Relaxed structures from a DFT study of cyclo[CH2CH2CH2CHCH] adsorbed on Si-terminated NbSi2(10-12)

They can include metastable forms and reference structures, such as a clean host or a free molecule. Learned potentials proposed many of the starting structures, and made any amorphous part.

A slab (C5H8Nb27Si60), relaxed in rev-vdW-DF2 with the first 45 atoms held:
100
Lattice="14.3393 0 0 -4.658 10.7008 0 0 0 25" pbc="T T F"
Si 10.837 1.617 6
Si 6.56 2.243 6.037
Si -0.275 5.184 6
Si 9.787 5.81 6.037
Si 2.952 8.751 6
Si -1.325 9.377 6.037
Si 13.782 0.504 6.487
Si 2.67 4.071 6.487
Si 5.897 7.638 6.487
Nb 8.364 0.541 6.881
Si 4.105 1.081 6.863
Nb 11.592 4.108 6.881
Si 7.332 4.648 6.863
Nb 0.479 7.674 6.881
Si 10.559 8.215 6.863
Nb 0.284 2.986 7.313
Nb 3.511 6.553 7.313
Nb 6.738 10.12 7.313
Nb 1.702 0.082 7.744
Nb 4.929 3.648 7.744
Nb 8.156 7.215 7.744
Si 9.119 3.031 7.763
Si -1.993 6.598 7.763
Si 1.234 10.165 7.763
Si 12.238 1.901 8.138
Si 1.126 5.468 8.138
Si 4.353 9.035 8.138
Si 6.803 2.023 8.588
Si 2.526 2.649 8.626
Si 10.03 5.59 8.588
Si 5.753 6.216 8.626
Si -1.082 9.157 8.588
Si 8.981 9.783 8.626
Si 9.748 0.911 9.076
Si -1.364 4.478 9.076
Si 1.863 8.045 9.076
Nb 4.331 0.947 9.47
Si 0.071 1.487 9.451
Nb 7.558 4.514 9.47
Si 3.298 5.054 9.451
Nb 10.785 8.081 9.47
Si 6.525 8.621 9.451
Nb 10.589 3.393 9.901
Nb -0.523 6.96 9.901
Nb 2.704 10.526 9.901
Nb 12.01 0.487 10.3
Si 5.074 3.423 10.312
Nb 0.891 4.061 10.307
Si 8.322 7.007 10.312
Nb 4.127 7.628 10.308
Si -2.799 10.561 10.319
Si 8.22 2.295 10.699
Si 11.456 5.873 10.704
Si 0.337 9.439 10.708
Si 2.721 2.429 11.239
Si 12.838 3.06 11.172
Si 1.723 6.64 11.18
Si 4.95 10.196 11.178
Si 5.95 6.002 11.286
Si 9.181 9.568 11.251
Si 5.703 1.33 11.704
Si -2.169 8.469 11.711
Si 8.925 4.886 11.757
Nb 0.312 1.38 12.036
Nb 3.529 4.954 12.03
Nb 6.765 8.528 12.031
Si 10.476 1.911 12.244
Si -0.64 5.468 12.207
Si 2.572 9.024 12.222
Nb 3.357 0.207 12.399
Nb 6.559 3.756 12.37
Nb 9.826 7.338 12.389
Nb 7.965 0.886 12.839
Nb 11.226 4.466 12.839
Si 12.26 0.231 12.941
Si 1.157 3.795 12.944
Si 4.38 7.365 12.945
Nb 0.086 8.025 12.864
Si 4.166 2.64 13.202
Si 7.492 6.282 13.213
Si -3.692 9.774 13.204
Si 12.825 2.605 13.568
Si 8.874 3.293 13.631
Si 1.678 6.154 13.575
Si -2.183 6.854 13.59
Si 4.936 9.757 13.578
Si 1.045 10.435 13.602
H 6.136 4.503 14.503
C 7.042 5.138 14.729
C 8.221 4.242 15.205
H 9.963 5.539 15.595
H 7.773 3.434 15.814
H 6.109 6.862 15.791
C 6.732 5.976 15.992
H 8.48 7.261 16.015
C 9.072 5.156 16.116
C 8.137 6.337 16.509
H 6.195 5.342 16.718
H 9.428 4.596 16.993
H 8.134 6.529 17.591

A slab (C5H8Nb27Si60), relaxed in rev-vdW-DF2 with the first 45 atoms held:
100
Lattice="14.3393 0 0 -4.658 10.7008 0 0 0 25" pbc="T T F"
Si 10.837 1.617 6
Si 6.56 2.243 6.037
Si -0.275 5.184 6
Si 9.787 5.81 6.037
Si 2.952 8.751 6
Si -1.325 9.377 6.037
Si 13.782 0.504 6.487
Si 2.67 4.071 6.487
Si 5.897 7.638 6.487
Nb 8.364 0.541 6.881
Si 4.105 1.081 6.863
Nb 11.592 4.108 6.881
Si 7.332 4.648 6.863
Nb 0.479 7.674 6.881
Si 10.559 8.215 6.863
Nb 0.284 2.986 7.313
Nb 3.511 6.553 7.313
Nb 6.738 10.12 7.313
Nb 1.702 0.082 7.744
Nb 4.929 3.648 7.744
Nb 8.156 7.215 7.744
Si 9.119 3.031 7.763
Si -1.993 6.598 7.763
Si 1.234 10.165 7.763
Si 12.238 1.901 8.138
Si 1.126 5.468 8.138
Si 4.353 9.035 8.138
Si 6.803 2.023 8.588
Si 2.526 2.649 8.626
Si 10.03 5.59 8.588
Si 5.753 6.216 8.626
Si -1.082 9.157 8.588
Si 8.981 9.783 8.626
Si 9.748 0.911 9.076
Si -1.364 4.478 9.076
Si 1.863 8.045 9.076
Nb 4.331 0.947 9.47
Si 0.071 1.487 9.451
Nb 7.558 4.514 9.47
Si 3.298 5.054 9.451
Nb 10.785 8.081 9.47
Si 6.525 8.621 9.451
Nb 10.589 3.393 9.901
Nb -0.523 6.96 9.901
Nb 2.704 10.526 9.901
Nb 12.009 0.489 10.303
Si 5.073 3.424 10.309
Nb 0.891 4.061 10.307
Si 8.323 7.008 10.311
Nb 4.128 7.626 10.31
Si -2.798 10.562 10.318
Si 8.222 2.292 10.697
Si 11.455 5.874 10.706
Si 0.337 9.44 10.71
Si 2.722 2.432 11.242
Si 12.838 3.062 11.169
Si 1.723 6.639 11.18
Si 4.95 10.195 11.18
Si 5.952 6.004 11.286
Si 9.18 9.572 11.251
Si 5.703 1.331 11.702
Si -2.168 8.47 11.708
Si 8.928 4.89 11.754
Nb 0.312 1.383 12.036
Nb 3.532 4.954 12.033
Nb 6.765 8.531 12.031
Si 10.476 1.914 12.242
Si -0.648 5.469 12.203
Si 2.57 9.023 12.224
Nb 3.357 0.211 12.399
Nb 6.567 3.756 12.359
Nb 9.828 7.343 12.384
Nb 7.962 0.875 12.84
Nb 11.224 4.469 12.839
Si 12.26 0.231 12.947
Si 1.154 3.799 12.943
Nb 0.083 8.023 12.865
Si 4.385 7.36 12.95
Si 4.173 2.644 13.204
Si 7.484 6.295 13.221
Si -3.689 9.775 13.201
Si 12.831 2.609 13.561
Si 8.866 3.251 13.609
Si 1.682 6.157 13.576
Si -2.19 6.865 13.599
Si 4.925 9.744 13.581
Si 1.04 10.435 13.603
H 6.419 4.272 14.455
C 7.166 5.106 14.705
C 8.46 4.361 15.154
H 9.254 5.095 15.381
H 5.47 5.684 15.982
C 6.57 5.677 16.02
H 7.377 2.8 16.2
H 6.897 6.719 16.156
C 7.994 3.682 16.448
H 8.832 3.334 17.07
C 7.134 4.763 17.147
H 6.332 4.312 17.748
H 7.759 5.356 17.83

A slab (C5H8Nb27Si60), relaxed in rev-vdW-DF2 with the first 45 atoms held:
100
Lattice="14.3393 0 0 -4.658 10.7008 0 0 0 25" pbc="T T F"
Si 10.837 1.617 6
Si 6.56 2.243 6.037
Si -0.275 5.184 6
Si 9.787 5.81 6.037
Si 2.952 8.751 6
Si -1.325 9.377 6.037
Si 13.782 0.504 6.487
Si 2.67 4.071 6.487
Si 5.897 7.638 6.487
Nb 8.364 0.541 6.881
Si 4.105 1.081 6.863
Nb 11.592 4.108 6.881
Si 7.332 4.648 6.863
Nb 0.479 7.674 6.881
Si 10.559 8.215 6.863
Nb 0.284 2.986 7.313
Nb 3.511 6.553 7.313
Nb 6.738 10.12 7.313
Nb 1.702 0.082 7.744
Nb 4.929 3.648 7.744
Nb 8.156 7.215 7.744
Si 9.119 3.031 7.763
Si -1.993 6.598 7.763
Si 1.234 10.165 7.763
Si 12.238 1.901 8.138
Si 1.126 5.468 8.138
Si 4.353 9.035 8.138
Si 6.803 2.023 8.588
Si 2.526 2.649 8.626
Si 10.03 5.59 8.588
Si 5.753 6.216 8.626
Si -1.082 9.157 8.588
Si 8.981 9.783 8.626
Si 9.748 0.911 9.076
Si -1.364 4.478 9.076
Si 1.863 8.045 9.076
Nb 4.331 0.947 9.47
Si 0.071 1.487 9.451
Nb 7.558 4.514 9.47
Si 3.298 5.054 9.451
Nb 10.785 8.081 9.47
Si 6.525 8.621 9.451
Nb 10.589 3.393 9.901
Nb -0.523 6.96 9.901
Nb 2.704 10.526 9.901
Nb 12.009 0.489 10.303
Si 5.073 3.424 10.309
Nb 0.891 4.061 10.307
Si 8.323 7.008 10.311
Nb 4.128 7.626 10.31
Si -2.798 10.562 10.318
Si 8.222 2.292 10.697
Si 11.455 5.874 10.706
Si 0.337 9.44 10.71
Si 2.722 2.432 11.242
Si 12.838 3.062 11.169
Si 1.723 6.639 11.18
Si 4.95 10.195 11.18
Si 5.952 6.004 11.286
Si 9.18 9.572 11.251
Si 5.703 1.331 11.702
Si -2.168 8.47 11.708
Si 8.928 4.89 11.754
Nb 0.312 1.383 12.036
Nb 3.532 4.954 12.033
Nb 6.765 8.531 12.031
Si 10.476 1.914 12.242
Si -0.648 5.469 12.204
Si 2.57 9.023 12.224
Nb 3.357 0.211 12.399
Nb 6.567 3.756 12.359
Nb 9.828 7.343 12.384
Nb 7.962 0.875 12.839
Nb 11.224 4.468 12.839
Si 12.26 0.231 12.947
Si 1.154 3.799 12.943
Si 4.385 7.36 12.95
Nb 0.083 8.023 12.865
Si 4.173 2.644 13.204
Si 7.483 6.295 13.221
Si -3.689 9.775 13.201
Si 12.83 2.608 13.562
Si 8.866 3.251 13.609
Si 1.681 6.157 13.576
Si -2.19 6.864 13.599
Si 4.926 9.745 13.581
Si 1.041 10.435 13.603
H 6.42 4.271 14.455
C 7.166 5.105 14.705
C 8.46 4.362 15.153
H 9.255 5.096 15.38
H 5.469 5.679 15.983
C 6.569 5.676 16.019
H 7.378 2.802 16.202
H 6.892 6.72 16.155
C 7.996 3.683 16.449
H 8.834 3.336 17.07
C 7.137 4.765 17.147
H 6.337 4.315 17.752
H 7.763 5.36 17.828

A slab (C5H8Nb27Si60), relaxed in rev-vdW-DF2 with the first 45 atoms held:
100
Lattice="14.3393 0 0 -4.658 10.7008 0 0 0 25" pbc="T T F"
Si 10.837 1.617 6
Si 6.56 2.243 6.037
Si -0.275 5.184 6
Si 9.787 5.81 6.037
Si 2.952 8.751 6
Si -1.325 9.377 6.037
Si 13.782 0.504 6.487
Si 2.67 4.071 6.487
Si 5.897 7.638 6.487
Nb 8.364 0.541 6.881
Si 4.105 1.081 6.863
Nb 11.592 4.108 6.881
Si 7.332 4.648 6.863
Nb 0.479 7.674 6.881
Si 10.559 8.215 6.863
Nb 0.284 2.986 7.313
Nb 3.511 6.553 7.313
Nb 6.738 10.12 7.313
Nb 1.702 0.082 7.744
Nb 4.929 3.648 7.744
Nb 8.156 7.215 7.744
Si 9.119 3.031 7.763
Si -1.993 6.598 7.763
Si 1.234 10.165 7.763
Si 12.238 1.901 8.138
Si 1.126 5.468 8.138
Si 4.353 9.035 8.138
Si 6.803 2.023 8.588
Si 2.526 2.649 8.626
Si 10.03 5.59 8.588
Si 5.753 6.216 8.626
Si -1.082 9.157 8.588
Si 8.981 9.783 8.626
Si 9.748 0.911 9.076
Si -1.364 4.478 9.076
Si 1.863 8.045 9.076
Nb 4.331 0.947 9.47
Si 0.071 1.487 9.451
Nb 7.558 4.514 9.47
Si 3.298 5.054 9.451
Nb 10.785 8.081 9.47
Si 6.525 8.621 9.451
Nb 10.589 3.393 9.901
Nb -0.523 6.96 9.901
Nb 2.704 10.526 9.901
Nb 12 0.494 10.309
Si 5.087 3.455 10.306
Nb 0.897 4.058 10.312
Si 8.317 7.002 10.319
Nb 4.12 7.629 10.312
Si -2.82 10.554 10.296
Si 8.229 2.299 10.711
Si 11.45 5.872 10.71
Si 0.342 9.418 10.693
Si 12.838 3.06 11.175
Si 5.953 6.023 11.248
Si 1.728 6.615 11.178
Si 4.942 10.205 11.172
Si 2.726 2.452 11.317
Si 9.173 9.566 11.262
Si 5.717 1.338 11.687
Si 8.959 4.912 11.686
Si -2.183 8.451 11.705
Nb 0.32 1.379 12.035
Nb 3.56 4.949 12.038
Nb 6.755 8.527 12.037
Si 10.435 1.902 12.192
Si -0.655 5.457 12.221
Si 2.568 9.053 12.239
Nb 3.323 0.19 12.324
Nb 6.613 3.8 12.341
Nb 9.811 7.34 12.404
Nb 0.079 7.995 12.839
Si 12.247 0.242 12.944
Nb 7.955 0.912 12.889
Nb 11.194 4.445 12.859
Si 1.151 3.791 12.963
Si 4.38 7.356 12.961
Si 7.445 6.21 13.187
Si -3.67 9.773 13.198
Si 4.38 2.655 13.286
Si 0.908 10.386 13.541
Si 12.822 2.6 13.575
Si 8.917 3.348 13.601
Si 1.709 6.167 13.576
Si -2.191 6.863 13.606
Si 4.928 9.754 13.559
H 7.061 1.433 14.852
C 6.063 0.907 14.96
C 4.945 2.003 15.047
H 3.004 0.99 15.342
H 5.381 2.875 15.573
C 3.853 1.357 15.944
H -0.544 9.92 16.321
C 6.028 0.247 16.355
H 1.863 9.963 16.379
H 3.441 2.106 16.636
C 4.528 0.171 16.689
H 6.556 0.901 17.071
H 4.352 0.204 17.774

A slab (C5H8Nb27Si60), relaxed in rev-vdW-DF2 with the first 45 atoms held:
100
Lattice="14.3393 0 0 -4.658 10.7008 0 0 0 25" pbc="T T F"
Si 10.837 1.617 6
Si 6.56 2.243 6.037
Si -0.275 5.184 6
Si 9.787 5.81 6.037
Si 2.952 8.751 6
Si -1.325 9.377 6.037
Si 13.782 0.504 6.487
Si 2.67 4.071 6.487
Si 5.897 7.638 6.487
Nb 8.364 0.541 6.881
Si 4.105 1.081 6.863
Nb 11.592 4.108 6.881
Si 7.332 4.648 6.863
Nb 0.479 7.674 6.881
Si 10.559 8.215 6.863
Nb 0.284 2.986 7.313
Nb 3.511 6.553 7.313
Nb 6.738 10.12 7.313
Nb 1.702 0.082 7.744
Nb 4.929 3.648 7.744
Nb 8.156 7.215 7.744
Si 9.119 3.031 7.763
Si -1.993 6.598 7.763
Si 1.234 10.165 7.763
Si 12.238 1.901 8.138
Si 1.126 5.468 8.138
Si 4.353 9.035 8.138
Si 6.803 2.023 8.588
Si 2.526 2.649 8.626
Si 10.03 5.59 8.588
Si 5.753 6.216 8.626
Si -1.082 9.157 8.588
Si 8.981 9.783 8.626
Si 9.748 0.911 9.076
Si -1.364 4.478 9.076
Si 1.863 8.045 9.076
Nb 4.331 0.947 9.47
Si 0.071 1.487 9.451
Nb 7.558 4.514 9.47
Si 3.298 5.054 9.451
Nb 10.785 8.081 9.47
Si 6.525 8.621 9.451
Nb 10.589 3.393 9.901
Nb -0.523 6.96 9.901
Nb 2.704 10.526 9.901
Nb 12.005 0.497 10.311
Si 5.098 3.425 10.324
Nb 0.89 4.059 10.3
Si 8.326 7.005 10.317
Si -2.803 10.562 10.322
Nb 4.124 7.635 10.358
Si 8.22 2.307 10.711
Si 11.457 5.864 10.711
Si 0.337 9.441 10.713
Si 1.724 6.62 11.148
Si 2.716 2.426 11.238
Si 12.836 3.074 11.176
Si 9.19 9.573 11.248
Si 4.946 10.205 11.184
Si 5.94 6.003 11.286
Si 5.709 1.337 11.712
Si 8.92 4.884 11.748
Si -2.175 8.479 11.709
Nb 0.313 1.39 12.033
Nb 3.511 4.943 11.996
Nb 6.767 8.539 12.015
Si 10.484 1.876 12.203
Si -0.655 5.469 12.217
Si 2.531 9.048 12.185
Nb 3.353 0.211 12.405
Nb 6.579 3.772 12.42
Nb 9.832 7.337 12.396
Nb 7.963 0.863 12.847
Si 1.164 3.874 12.929
Nb 11.188 4.456 12.872
Nb 0.083 8.027 12.863
Si 12.289 0.22 12.957
Si 4.166 2.648 13.201
Si 7.476 6.312 13.173
Si -3.703 9.774 13.22
Si 4.545 7.156 13.269
Si 1.921 6.368 13.544
Si 4.791 9.575 13.535
Si 12.836 2.617 13.571
Si 8.974 3.198 13.581
Si -2.19 6.869 13.592
Si 1.026 10.434 13.609
H 6.246 4.409 14.513
C 6.552 5.491 14.664
C 5.274 6.33 14.909
H 4.457 5.657 15.228
H 8.43 5.342 15.844
H 7.782 7.705 15.827
H 5.502 8.373 15.772
C 7.364 5.586 15.974
C 5.648 7.313 16.052
C 7.123 7.035 16.407
H 6.947 4.882 16.717
H 4.989 7.13 16.915
H 7.339 7.204 17.471
